Relaxed structures from a DFT study of interstitial H in amorphous InGaZnO4 of low density (4.75 g/cm³)

They can include metastable forms and reference structures, such as a clean host or a free molecule. Learned potentials proposed many of the starting structures, and made any amorphous part.

A periodic cell (Ga24HIn24O96Zn24, charge +1), relaxed in HSE06:
169
Lattice="13.7055 0 0 0 13.7055 0 0 0 13.7055" pbc="T T T"
Zn 12.078 11.405 0.044
O 2.186 12.72 0.012
In 6.968 1.479 0.074
O 7.484 8.212 0.176
Zn 1.097 10.961 0.171
Ga 7.648 6.391 0.343
Ga 3.133 8.301 0.332
O 13.098 1.01 0.377
O 4.849 7.961 0.716
O 10.307 11.526 0.726
Ga 10.365 7.488 0.846
In 3.987 11.468 0.815
O 8.567 0.503 0.948
O 11.779 6.289 0.944
Zn 3.741 2.052 1.012
O 6.329 5.238 0.959
O 5.867 10.64 1.042
In 10.337 4.412 1.106
In 0.029 6.886 1.093
O 2.492 9.942 1.111
O 5.574 2.308 1.279
O 9.173 6.125 1.27
O 2.119 7.102 1.267
In 1.016 0.142 1.393
O 13.51 12.009 1.387
Ga 6.395 8.937 1.556
Zn 12.226 1.928 1.759
O 8.759 3.136 1.898
Zn 5.063 6.41 1.891
O 2.255 1.679 2.096
Zn 6.802 3.703 2.097
O 10.59 8.678 2.158
O 11.831 3.693 2.266
O 13.474 8.585 2.311
In 9.721 10.551 2.366
Ga 9.15 1.437 2.511
O 7.838 9.718 2.586
Zn 1.526 9.2 2.749
O 3.873 12.312 2.697
O 10.875 0.928 2.818
O 0.579 5.681 2.812
Ga 2.298 6.22 2.925
O 3.861 5.373 2.978
O 5.936 7.784 3.049
Ga 11.998 8.736 3.394
In 13.265 11.798 3.45
O 1.186 13.35 3.493
O 13.327 1.877 3.592
In 13.312 4.086 3.682
H 3.561 8.14 3.735
O 11.587 10.576 3.661
O 6.37 3.842 3.927
O 2.627 7.91 3.866
O 1.268 10.686 3.924
Ga 2.465 12.041 3.854
In 1.733 1.627 4.106
O 9.03 11.542 4.137
O 8.384 1.157 4.188
Zn 5.057 12.759 4.208
Ga 7.565 10.327 4.262
Ga 11.893 0.985 4.396
Zn 4.89 4.839 4.526
O 1.405 3.601 4.688
O 12.254 12.958 4.826
O 5.782 0.734 4.935
Ga 5.987 7.856 4.874
O 6.485 11.678 4.896
O 11.839 8.036 5.005
Zn 10.743 11.757 5.093
In 7.231 2.625 5.234
O 12.182 4.899 5.199
In 7.925 13.161 5.285
O 3.347 12.513 5.352
O 7.293 9.023 5.495
O 4.611 8.918 5.559
O 5.77 6.261 5.727
O 2.919 1.792 5.94
O 11.372 1.805 5.939
In 10.714 3.791 6.05
In 12.898 6.721 6.013
O 3.85 4.513 6.152
O 1.23 6.958 6.191
In 2.749 8.374 6.215
Ga 4.666 1.176 6.304
Ga 2.3 3.589 6.288
O 8.719 3.439 6.43
O 9.767 12.693 6.489
Zn 5.984 9.994 6.673
O 5.933 2.449 7.013
Ga 3.061 11.709 6.98
Ga 4.661 5.868 7.133
O 2.039 10.102 7.083
Zn 10.787 0.502 7.313
O 7.264 13.409 7.34
O 4.709 11.157 7.5
O 4.455 0.075 7.739
O 1.389 4.103 7.774
O 3.434 7.056 7.766
O 10.69 4.798 7.855
Zn 8.735 11.996 7.956
O 13.082 6.467 8.064
O 7.185 10.812 8.109
Zn 7.585 1.383 8.172
In 1.482 6.17 8.186
Ga 5.874 12.393 8.157
O 1.934 12.502 8.237
O 9.5 1.53 8.393
Zn 9.302 3.574 8.43
Ga 5.408 3.196 8.65
O 5.219 5.018 8.69
In 2.741 0.694 8.784
O 0.809 1.364 8.934
O 11.628 13.48 9.046
Zn 0.269 3.151 9.07
Ga 11.849 5.558 9.052
In 1.504 10.542 9.078
O 3.903 2.435 9.375
Zn 13.596 13.49 9.549
O 6.845 2.495 9.613
O 9.203 11.713 9.791
Zn 7.815 10.234 9.884
O 13.379 11.443 9.935
O 12.64 4.154 9.976
O 3.324 10.627 10.03
O 5.95 12.69 9.984
Zn 10.274 0.939 10.076
O 2.123 6.056 10.166
O 0.723 8.893 10.179
In 11.198 11.74 10.166
O 9.44 3.595 10.327
In 4.129 5.722 10.386
O 11.258 6.665 10.425
O 8.658 8.505 10.386
O 11.415 9.711 10.721
O 3.21 0.13 10.806
O 5.16 7.42 10.824
Zn 4.204 12.171 10.809
Ga 10.342 8.22 10.943
Ga 8.075 2.675 11.033
Ga 13.223 9.888 11.085
O 8.56 0.816 11.219
Zn 11.213 3.456 11.178
In 4.29 9.295 11.198
Ga 7.034 13.446 11.209
O 6.418 9.788 11.29
In 4.315 2.079 11.405
Zn 1.355 7.397 11.368
O 11.436 1.593 11.459
O 0.398 0.09 11.573
O 4.664 4.149 11.647
In 7.094 7.827 11.595
O 5.829 0.815 12.171
Ga 2.085 0.234 12.258
O 7.488 5.956 12.266
O 2.766 8.404 12.29
O 11.343 12.707 12.254
Ga 12.536 0.539 12.385
In 11.884 6.119 12.386
O 4.434 11.227 12.512
O 7.652 12.294 12.509
O 7.495 3.125 12.677
Zn 6.181 4.566 12.7
O 0.066 6.819 12.699
O 10.493 7.764 12.747
O 13.373 10.319 12.838
O 11.052 4.323 12.875
Zn 6.409 10.882 12.908
O 2.939 1.737 12.952
In 9.442 12.939 13.216

A periodic cell (Ga24HIn24O96Zn24, charge +1), relaxed in r2SCAN:
169
Lattice="13.7055 0 0 0 13.7055 0 0 0 13.7055" pbc="T T T"
Zn 12.09 11.401 0.02
O 2.182 12.693 0.021
In 6.973 1.466 0.1
O 7.501 8.237 0.15
Zn 1.079 10.905 0.225
Ga 7.6 6.41 0.347
O 13.098 1.027 0.351
Ga 3.131 8.298 0.39
O 4.87 7.947 0.69
O 10.325 11.529 0.689
Ga 10.345 7.485 0.847
In 3.969 11.491 0.809
O 11.765 6.277 0.937
O 8.574 0.477 0.962
Zn 3.73 2.055 1.022
O 6.296 5.245 0.984
O 5.845 10.641 1.037
In 10.294 4.4 1.09
In 0.031 6.903 1.09
O 2.501 9.947 1.143
O 2.125 7.052 1.25
O 5.555 2.342 1.259
O 9.139 6.124 1.254
In 1.016 0.158 1.391
O 13.505 12.02 1.376
Ga 6.4 8.935 1.544
Zn 12.203 1.917 1.732
O 8.714 3.123 1.901
Zn 5.003 6.427 1.931
O 2.242 1.715 2.104
Zn 6.775 3.716 2.114
O 10.572 8.662 2.175
O 13.472 8.698 2.183
O 11.758 3.656 2.286
In 9.733 10.568 2.344
Ga 9.154 1.429 2.511
O 7.835 9.76 2.55
O 3.886 12.359 2.697
O 10.876 0.888 2.802
O 0.533 5.705 2.828
Zn 1.549 9.171 2.806
O 3.803 5.356 2.973
Ga 2.266 6.303 3.007
O 6.048 7.729 3.008
Ga 12.042 8.757 3.338
In 13.275 11.8 3.45
O 1.192 13.361 3.499
O 13.324 1.872 3.562
In 13.298 4.078 3.648
O 11.579 10.588 3.646
O 6.306 3.833 3.932
O 2.442 7.894 3.907
Ga 2.48 12.055 3.852
O 1.283 10.698 3.956
In 1.73 1.641 4.13
O 9.03 11.569 4.125
O 8.398 1.166 4.191
Ga 7.565 10.341 4.24
Zn 5.071 12.776 4.203
Ga 11.893 0.98 4.382
Zn 4.837 4.866 4.503
O 1.37 3.609 4.738
Ga 5.967 7.878 4.824
O 12.265 12.962 4.844
O 5.779 0.757 4.939
O 6.477 11.683 4.909
O 12.022 8.081 4.97
Zn 10.747 11.766 5.077
In 7.204 2.615 5.226
O 12.179 4.89 5.193
In 7.943 13.161 5.285
O 3.363 12.548 5.355
O 7.312 9.025 5.461
O 4.665 8.916 5.641
O 5.818 6.254 5.69
O 11.368 1.796 5.931
In 2.688 8.423 5.911
O 2.912 1.826 6.003
In 10.694 3.782 6.031
In 12.984 6.682 5.973
O 3.791 4.619 6.17
Ga 4.66 1.186 6.314
Ga 2.273 3.628 6.334
O 1.326 6.883 6.335
O 8.694 3.415 6.446
O 9.785 12.686 6.494
Zn 6.02 10.009 6.66
O 5.912 2.478 7.024
O 2.069 10.066 7.035
Ga 3.075 11.684 6.957
Ga 4.785 5.838 7.12
Zn 10.804 0.495 7.306
O 7.273 13.424 7.338
O 4.723 11.158 7.505
O 4.48 0.095 7.763
O 1.376 4.111 7.847
O 10.657 4.778 7.849
O 3.602 7.167 7.775
Zn 8.748 12.015 7.962
O 13.019 6.486 8.056
O 7.205 10.821 8.104
Ga 5.882 12.405 8.148
Zn 7.582 1.393 8.174
O 1.936 12.488 8.207
In 1.391 6.181 8.294
O 9.5 1.506 8.398
Zn 9.286 3.541 8.419
H 4.037 7.765 8.402
Ga 5.396 3.174 8.676
O 5.24 5.013 8.711
In 2.723 0.701 8.752
O 0.773 1.347 8.908
Ga 11.797 5.559 9.041
In 1.501 10.519 9.033
O 11.637 13.473 9.026
Zn 0.214 3.117 9.082
O 3.865 2.46 9.389
Zn 13.604 13.455 9.539
O 6.819 2.449 9.65
O 9.178 11.756 9.815
Zn 7.802 10.267 9.898
O 13.388 11.424 9.908
O 12.626 4.17 9.976
O 3.325 10.602 10
O 5.961 12.68 9.98
Zn 10.28 0.914 10.071
O 2.184 6.13 10.178
O 0.725 8.857 10.152
In 11.195 11.733 10.156
O 9.415 3.605 10.315
O 11.217 6.657 10.421
O 8.646 8.531 10.375
In 4.173 5.677 10.467
O 5.14 7.469 10.673
O 11.417 9.702 10.711
O 3.208 0.115 10.783
Zn 4.204 12.159 10.759
Ga 10.325 8.226 10.946
Ga 8.074 2.669 11.053
Ga 13.233 9.872 11.069
Zn 11.189 3.456 11.155
Ga 7.052 13.429 11.207
O 8.587 0.807 11.253
In 4.278 9.327 11.266
O 6.412 9.806 11.295
O 11.457 1.597 11.422
In 4.317 2.025 11.409
Zn 1.359 7.428 11.41
O 0.408 0.063 11.55
In 7.076 7.837 11.581
O 4.666 4.102 11.698
O 5.843 0.786 12.184
O 11.369 12.702 12.221
Ga 2.091 0.188 12.256
O 7.4 5.952 12.265
O 2.762 8.409 12.332
Ga 12.551 0.537 12.36
In 11.867 6.108 12.384
O 4.431 11.251 12.488
O 7.664 12.269 12.502
O 7.523 3.124 12.707
O 0.054 6.824 12.679
O 10.475 7.765 12.745
Zn 6.16 4.515 12.787
O 13.385 10.313 12.821
O 11.021 4.299 12.857
Zn 6.411 10.888 12.923
O 2.935 1.694 12.966
In 9.46 12.961 13.18

A periodic cell (Ga24HIn24O96Zn24, charge +1), relaxed in HSE06:
169
Lattice="13.7055 0 0 0 13.7055 0 0 0 13.7055" pbc="T T T"
Zn 12.086 11.403 0.033
O 2.178 12.716 0.022
In 6.97 1.476 0.082
O 7.487 8.235 0.149
Zn 1.079 10.935 0.217
Ga 7.607 6.417 0.345
O 13.094 1.027 0.367
Ga 3.134 8.304 0.387
O 4.864 7.966 0.717
O 10.316 11.506 0.715
In 3.974 11.475 0.812
O 8.563 0.487 0.945
O 11.779 6.288 0.941
Ga 10.363 7.488 0.856
Zn 3.721 2.073 1.013
O 6.307 5.254 0.98
O 5.848 10.644 1.036
In 10.302 4.409 1.094
In 0.043 6.886 1.097
O 2.496 9.953 1.124
O 5.558 2.338 1.241
O 9.154 6.128 1.234
O 2.124 7.08 1.266
In 1.015 0.164 1.39
O 13.502 12.032 1.381
Ga 6.404 8.942 1.549
Zn 12.208 1.935 1.748
O 8.726 3.123 1.885
Zn 5.021 6.438 1.936
O 2.236 1.717 2.097
Zn 6.777 3.715 2.107
O 10.573 8.649 2.2
O 13.468 8.657 2.212
O 11.764 3.682 2.284
In 9.744 10.545 2.371
Ga 9.144 1.432 2.504
O 7.838 9.772 2.551
O 3.877 12.363 2.678
O 10.866 0.916 2.808
O 0.561 5.667 2.794
Zn 1.545 9.17 2.805
O 3.814 5.382 2.983
Ga 2.27 6.31 3.009
O 6.058 7.743 3.021
Ga 12.044 8.746 3.362
In 13.275 11.811 3.445
O 1.188 13.384 3.491
O 13.311 1.894 3.572
In 13.281 4.102 3.66
O 11.602 10.58 3.65
Ga 2.474 12.078 3.836
O 6.322 3.825 3.929
O 2.41 7.89 3.932
O 1.28 10.722 3.922
In 1.714 1.666 4.109
O 9.053 11.537 4.144
O 8.376 1.149 4.177
Ga 7.565 10.34 4.241
Zn 5.071 12.79 4.187
Ga 11.888 0.991 4.385
Zn 4.855 4.861 4.5
O 1.342 3.614 4.741
Ga 5.976 7.866 4.837
O 12.261 12.968 4.823
O 5.762 0.773 4.928
O 6.499 11.71 4.862
O 12.004 8.078 4.995
Zn 10.766 11.749 5.094
In 7.198 2.603 5.219
O 12.165 4.905 5.205
O 3.361 12.531 5.341
In 7.963 13.149 5.276
O 7.303 9.033 5.463
O 5.838 6.243 5.701
O 4.663 8.87 5.672
O 11.365 1.808 5.93
In 2.681 8.41 5.924
O 2.911 1.842 5.951
In 10.688 3.788 6.038
In 12.951 6.695 6.014
O 3.779 4.633 6.151
Ga 4.645 1.195 6.297
Ga 2.272 3.631 6.315
O 8.696 3.402 6.423
O 1.29 6.914 6.369
O 9.787 12.685 6.495
Zn 6.012 9.976 6.689
Ga 3.075 11.675 6.942
O 5.895 2.483 7.006
O 2.076 10.058 7.039
Ga 4.784 5.828 7.113
Zn 10.799 0.501 7.309
O 7.274 13.416 7.322
O 4.73 11.174 7.481
O 4.47 0.106 7.747
O 1.388 4.108 7.835
O 10.643 4.794 7.844
O 3.603 7.148 7.774
Zn 8.746 11.99 7.953
O 13.013 6.468 8.078
O 7.195 10.813 8.111
Ga 5.88 12.412 8.139
Zn 7.598 1.382 8.161
O 1.956 12.47 8.209
In 1.381 6.164 8.293
O 9.51 1.522 8.396
Zn 9.282 3.555 8.426
H 4.033 7.746 8.396
Ga 5.397 3.162 8.666
O 5.216 4.997 8.703
In 2.737 0.672 8.775
O 0.801 1.335 8.918
In 1.516 10.516 9.034
O 11.629 13.467 9.045
Zn 0.234 3.109 9.071
Ga 11.785 5.543 9.056
O 3.887 2.43 9.402
O 6.847 2.478 9.606
Zn 13.592 13.466 9.551
O 9.204 11.716 9.793
Zn 7.815 10.245 9.892
O 13.391 11.424 9.901
O 12.617 4.143 9.957
O 3.336 10.583 9.998
O 5.954 12.69 9.972
Zn 10.274 0.92 10.078
O 2.191 6.129 10.162
O 0.739 8.876 10.169
In 11.201 11.728 10.163
O 9.425 3.602 10.324
O 11.224 6.648 10.439
O 8.655 8.51 10.387
In 4.172 5.678 10.454
O 5.146 7.458 10.665
O 11.427 9.7 10.707
O 3.2 0.101 10.799
Zn 4.203 12.148 10.77
Ga 8.071 2.67 11.034
Ga 10.338 8.222 10.953
Ga 13.238 9.885 11.067
O 8.559 0.814 11.214
Zn 11.195 3.454 11.179
Ga 7.037 13.439 11.204
In 4.286 9.314 11.255
O 6.411 9.787 11.297
O 11.444 1.593 11.443
In 4.306 2.039 11.418
Zn 1.367 7.422 11.412
O 0.39 0.075 11.567
In 7.076 7.827 11.57
O 4.657 4.115 11.692
O 5.835 0.802 12.175
O 11.339 12.707 12.245
Ga 2.077 0.202 12.257
O 7.402 5.962 12.267
O 2.798 8.377 12.325
Ga 12.533 0.538 12.381
In 11.877 6.121 12.401
O 4.426 11.232 12.497
O 7.66 12.278 12.493
O 7.501 3.118 12.681
O 0.068 6.802 12.692
Zn 6.161 4.527 12.779
O 10.503 7.783 12.757
O 13.386 10.333 12.815
O 11.039 4.32 12.872
Zn 6.41 10.884 12.918
O 2.923 1.712 12.952
In 9.442 12.92 13.219

A periodic cell (Ga24HIn24O96Zn24, charge -1), relaxed in r2SCAN:
169
Lattice="13.7055 0 0 0 13.7055 0 0 0 13.7055" pbc="T T T"
In 7.124 1.685 0.06
Ga 7.483 6.619 0.114
Zn 12.121 11.274 0.088
O 2.258 12.65 0.053
Zn 1.166 10.873 0.261
O 13.107 0.989 0.36
Ga 3.171 8.3 0.445
O 7.883 8.328 0.595
O 4.949 8.033 0.711
O 8.604 0.404 0.809
O 6.232 5.402 0.818
In 4.109 11.445 0.805
O 10.344 11.454 0.772
Ga 9.998 7.603 0.857
O 9.002 6.017 0.994
O 11.587 6.415 1.025
O 6.018 10.64 0.952
Zn 3.799 2.051 1.06
In 10.288 4.453 1.12
In 13.633 6.936 1.156
O 2.588 9.957 1.217
O 5.613 2.402 1.255
O 2.061 7.153 1.337
In 1.057 0.134 1.387
O 13.544 11.984 1.379
O 8.627 3.01 1.649
Zn 12.179 1.898 1.713
Ga 6.511 9.007 1.707
Zn 6.72 3.899 1.974
Zn 5.025 6.51 1.962
O 2.281 1.696 2.105
O 10.466 8.688 2.228
O 13.448 8.675 2.34
Ga 9.114 1.348 2.385
O 11.644 3.6 2.354
In 9.704 10.599 2.479
O 3.999 12.265 2.729
O 10.829 0.864 2.805
O 0.491 5.656 2.797
O 7.771 9.937 2.799
O 3.809 5.365 2.907
Zn 1.599 9.086 2.874
Ga 2.237 6.265 3.026
O 5.995 7.825 3.117
Ga 11.94 8.703 3.385
In 13.345 11.741 3.448
O 13.303 1.836 3.495
O 1.262 13.318 3.482
In 13.18 4.089 3.686
O 11.627 10.563 3.725
O 6.428 4.092 3.829
O 8.176 1.038 3.949
Ga 2.564 12.012 3.863
O 2.495 7.811 3.992
O 1.351 10.664 3.967
In 1.689 1.641 4.103
Zn 5.132 12.849 4.232
O 9.14 11.551 4.328
Ga 11.897 0.955 4.357
Zn 4.86 4.963 4.484
Ga 7.571 10.462 4.499
O 5.43 0.997 4.706
O 1.258 3.617 4.679
O 12.349 12.955 4.823
Ga 5.834 8.008 4.928
In 6.963 2.525 4.956
O 11.649 7.945 4.957
O 6.582 11.918 5.066
O 11.977 4.812 5.228
Zn 10.894 11.721 5.202
O 3.397 12.538 5.387
In 8.216 13.241 5.373
O 5.631 6.374 5.736
O 4.56 9.108 5.688
O 7.203 9.122 5.659
O 11.434 1.765 5.933
O 2.72 1.853 6.016
O 3.661 4.66 6.016
In 12.701 6.652 6.023
In 2.639 8.374 6.031
In 10.498 3.66 6.084
Ga 4.505 1.342 6.229
O 8.59 2.896 6.228
Ga 2.159 3.688 6.273
O 0.985 7.073 6.273
O 9.976 12.746 6.589
O 5.71 2.675 6.796
Zn 5.931 10.087 6.818
Ga 3.122 11.734 7.022
Ga 4.502 5.916 7.114
O 2.09 10.143 7.068
O 7.432 0.003 7.332
Zn 11.188 0.448 7.391
O 4.803 11.337 7.644
O 4.534 0.219 7.667
O 3.265 7.112 7.727
Zn 8.052 1.833 7.819
O 1.258 4.212 7.762
O 10.524 4.785 7.846
O 12.87 6.508 8.104
Zn 8.864 12.29 8.108
Ga 5.991 12.678 8.118
In 1.304 6.316 8.22
O 7.341 11.105 8.204
O 2.008 12.543 8.328
O 9.882 1.477 8.522
Ga 5.475 3.189 8.554
O 5.022 4.976 8.632
In 2.876 0.748 8.842
H 7.073 7.037 8.773
O 12.078 13.299 8.871
O 0.957 1.452 9.033
Zn 0.22 3.164 9.018
Zn 10.328 3.262 8.964
Ga 11.682 5.588 9.093
In 1.584 10.426 9.074
O 7.066 2.643 9.332
O 4.071 2.414 9.474
Zn 0.21 13.416 9.496
O 12.341 3.94 9.791
Zn 7.689 10.345 9.921
O 9.537 12.31 9.901
O 3.369 10.527 10.043
O 5.942 12.814 9.977
O 13.624 11.326 10.078
In 11.497 11.711 10.12
Zn 10.11 0.535 10.229
O 1.852 5.915 10.2
O 0.78 8.725 10.168
In 3.863 5.532 10.316
O 8.771 8.783 10.253
In 6.966 7.483 10.444
O 11.136 6.648 10.503
O 9.566 3.649 10.64
O 4.833 7.259 10.746
O 11.55 9.693 10.714
O 3.31 0.076 10.848
Zn 4.258 12.072 10.752
Ga 8.044 2.753 10.915
Ga 10.326 8.321 10.974
O 6.364 9.525 11.144
Ga 13.363 9.754 11.167
O 8.441 0.907 11.324
In 4.234 9.162 11.284
Ga 6.99 13.435 11.309
O 11.438 1.365 11.406
In 4.394 2.041 11.527
Zn 11.302 3.242 11.466
Zn 1.347 7.302 11.482
O 0.489 0.013 11.582
O 4.463 4.138 11.729
O 7.255 6.226 12.065
Ga 2.172 0.149 12.291
O 7.745 12.024 12.258
O 11.453 12.545 12.287
Ga 12.6 0.391 12.381
O 5.833 0.724 12.373
O 7.217 3.253 12.442
O 2.659 8.407 12.421
In 11.748 6.194 12.505
O 4.509 11.135 12.474
Zn 6.016 4.781 12.586
O 13.684 6.827 12.76
O 10.436 7.883 12.772
Zn 6.48 10.597 12.788
O 13.451 10.176 12.932
O 2.956 1.669 13.023
O 11.33 4.245 13.032
In 9.454 12.748 13.143

A periodic cell (Ga24HIn24O96Zn24, charge -1), relaxed in HSE06:
169
Lattice="13.7055 0 0 0 13.7055 0 0 0 13.7055" pbc="T T T"
In 7.097 1.665 0.041
Ga 7.492 6.607 0.13
Zn 12.114 11.299 0.097
O 2.248 12.674 0.052
Zn 1.158 10.901 0.258
O 13.11 0.993 0.369
Ga 3.174 8.296 0.44
O 7.884 8.314 0.607
O 4.944 8.035 0.735
O 8.596 0.436 0.804
O 6.245 5.395 0.837
In 4.11 11.422 0.809
O 10.333 11.462 0.799
Ga 10.008 7.608 0.856
Zn 3.785 2.066 1.049
O 9.023 6.021 0.99
O 11.596 6.432 1.02
O 6.012 10.628 0.954
In 10.303 4.466 1.125
O 5.613 2.392 1.239
In 13.638 6.922 1.164
O 2.581 9.958 1.189
O 2.057 7.175 1.35
In 1.054 0.139 1.385
O 13.538 12 1.389
Zn 12.191 1.914 1.729
O 8.654 3.034 1.678
Ga 6.517 9.004 1.711
Zn 6.745 3.878 1.979
Zn 5.041 6.512 1.972
O 2.27 1.699 2.098
O 10.465 8.685 2.237
O 11.678 3.637 2.334
Ga 9.106 1.366 2.393
O 13.437 8.643 2.354
In 9.71 10.586 2.493
O 3.986 12.264 2.713
O 10.824 0.902 2.81
O 0.508 5.642 2.785
O 7.777 9.947 2.793
O 3.808 5.387 2.919
Zn 1.585 9.089 2.871
Ga 2.238 6.281 3.03
O 6.009 7.83 3.129
Ga 11.937 8.703 3.396
In 13.336 11.759 3.448
O 13.292 1.856 3.512
O 1.257 13.339 3.475
In 13.174 4.114 3.698
O 11.639 10.564 3.721
O 6.418 4.049 3.832
Ga 2.552 12.03 3.849
O 1.337 10.688 3.934
O 8.185 1.028 3.963
O 2.468 7.819 4.008
In 1.672 1.662 4.082
Zn 5.129 12.837 4.226
O 9.148 11.526 4.339
Ga 11.888 0.971 4.363
Zn 4.865 4.946 4.483
Ga 7.578 10.444 4.497
O 5.449 0.978 4.719
O 1.238 3.619 4.684
O 12.334 12.965 4.807
Ga 5.849 7.984 4.94
In 6.969 2.509 4.968
O 11.649 7.964 4.977
O 6.593 11.905 5.037
O 11.964 4.836 5.228
Zn 10.898 11.713 5.212
O 3.393 12.511 5.376
In 8.21 13.219 5.365
O 5.647 6.35 5.741
O 4.567 9.059 5.712
O 7.207 9.111 5.657
O 11.427 1.786 5.932
O 2.729 1.856 5.964
O 3.66 4.648 6.011
In 12.685 6.672 6.044
In 2.633 8.363 6.042
In 10.495 3.677 6.088
Ga 4.502 1.335 6.221
O 8.595 2.91 6.22
Ga 2.161 3.678 6.259
O 0.964 7.087 6.286
O 9.962 12.748 6.582
O 5.707 2.66 6.799
Zn 5.923 10.063 6.819
Ga 3.12 11.723 7.015
Ga 4.505 5.897 7.105
O 2.095 10.129 7.083
O 7.426 13.698 7.321
Zn 11.167 0.455 7.39
O 4.807 11.341 7.621
O 4.52 0.216 7.659
O 1.264 4.2 7.749
O 3.257 7.084 7.701
Zn 8.053 1.83 7.811
O 10.532 4.789 7.847
O 12.879 6.495 8.109
Zn 8.857 12.286 8.111
Ga 5.987 12.674 8.113
In 1.311 6.291 8.201
O 7.34 11.092 8.196
O 2.018 12.531 8.324
O 9.88 1.493 8.523
Ga 5.475 3.18 8.553
O 4.997 4.957 8.628
H 7.139 6.943 8.808
In 2.887 0.723 8.858
O 12.077 13.296 8.861
O 0.984 1.448 9.03
Zn 0.232 3.159 9.018
Zn 10.316 3.279 8.976
Ga 11.689 5.588 9.099
In 1.589 10.43 9.083
O 7.074 2.663 9.321
O 4.091 2.381 9.479
Zn 0.201 13.43 9.487
O 12.343 3.939 9.786
Zn 7.672 10.289 9.886
O 9.555 12.327 9.893
O 3.372 10.516 10.045
O 5.946 12.8 9.971
O 13.619 11.335 10.066
In 11.497 11.726 10.117
Zn 10.104 0.551 10.235
O 1.871 5.927 10.178
O 0.782 8.754 10.194
O 8.777 8.755 10.248
In 3.873 5.544 10.316
O 11.159 6.655 10.51
In 6.982 7.451 10.455
O 9.557 3.652 10.651
O 4.849 7.269 10.682
O 11.544 9.711 10.705
Zn 4.258 12.064 10.767
O 3.297 0.061 10.856
Ga 8.034 2.758 10.911
Ga 10.338 8.323 10.969
O 6.37 9.507 11.148
Ga 13.353 9.781 11.164
O 8.423 0.918 11.303
In 4.247 9.149 11.264
Ga 6.99 13.439 11.296
O 11.438 1.378 11.413
In 4.381 2.053 11.523
Zn 11.297 3.257 11.473
Zn 1.341 7.301 11.477
O 0.474 0.031 11.588
O 4.464 4.146 11.717
O 7.234 6.223 12.087
Ga 2.157 0.163 12.288
O 5.823 0.736 12.343
O 7.739 12.058 12.287
O 11.426 12.57 12.307
Ga 12.589 0.406 12.391
O 7.214 3.239 12.446
O 2.713 8.353 12.406
In 11.758 6.213 12.514
O 4.507 11.121 12.484
Zn 6.013 4.765 12.612
O 13.694 6.81 12.775
O 10.444 7.892 12.769
Zn 6.481 10.606 12.786
O 13.443 10.207 12.923
O 2.95 1.685 13.004
O 11.318 4.275 13.029
In 9.441 12.745 13.181
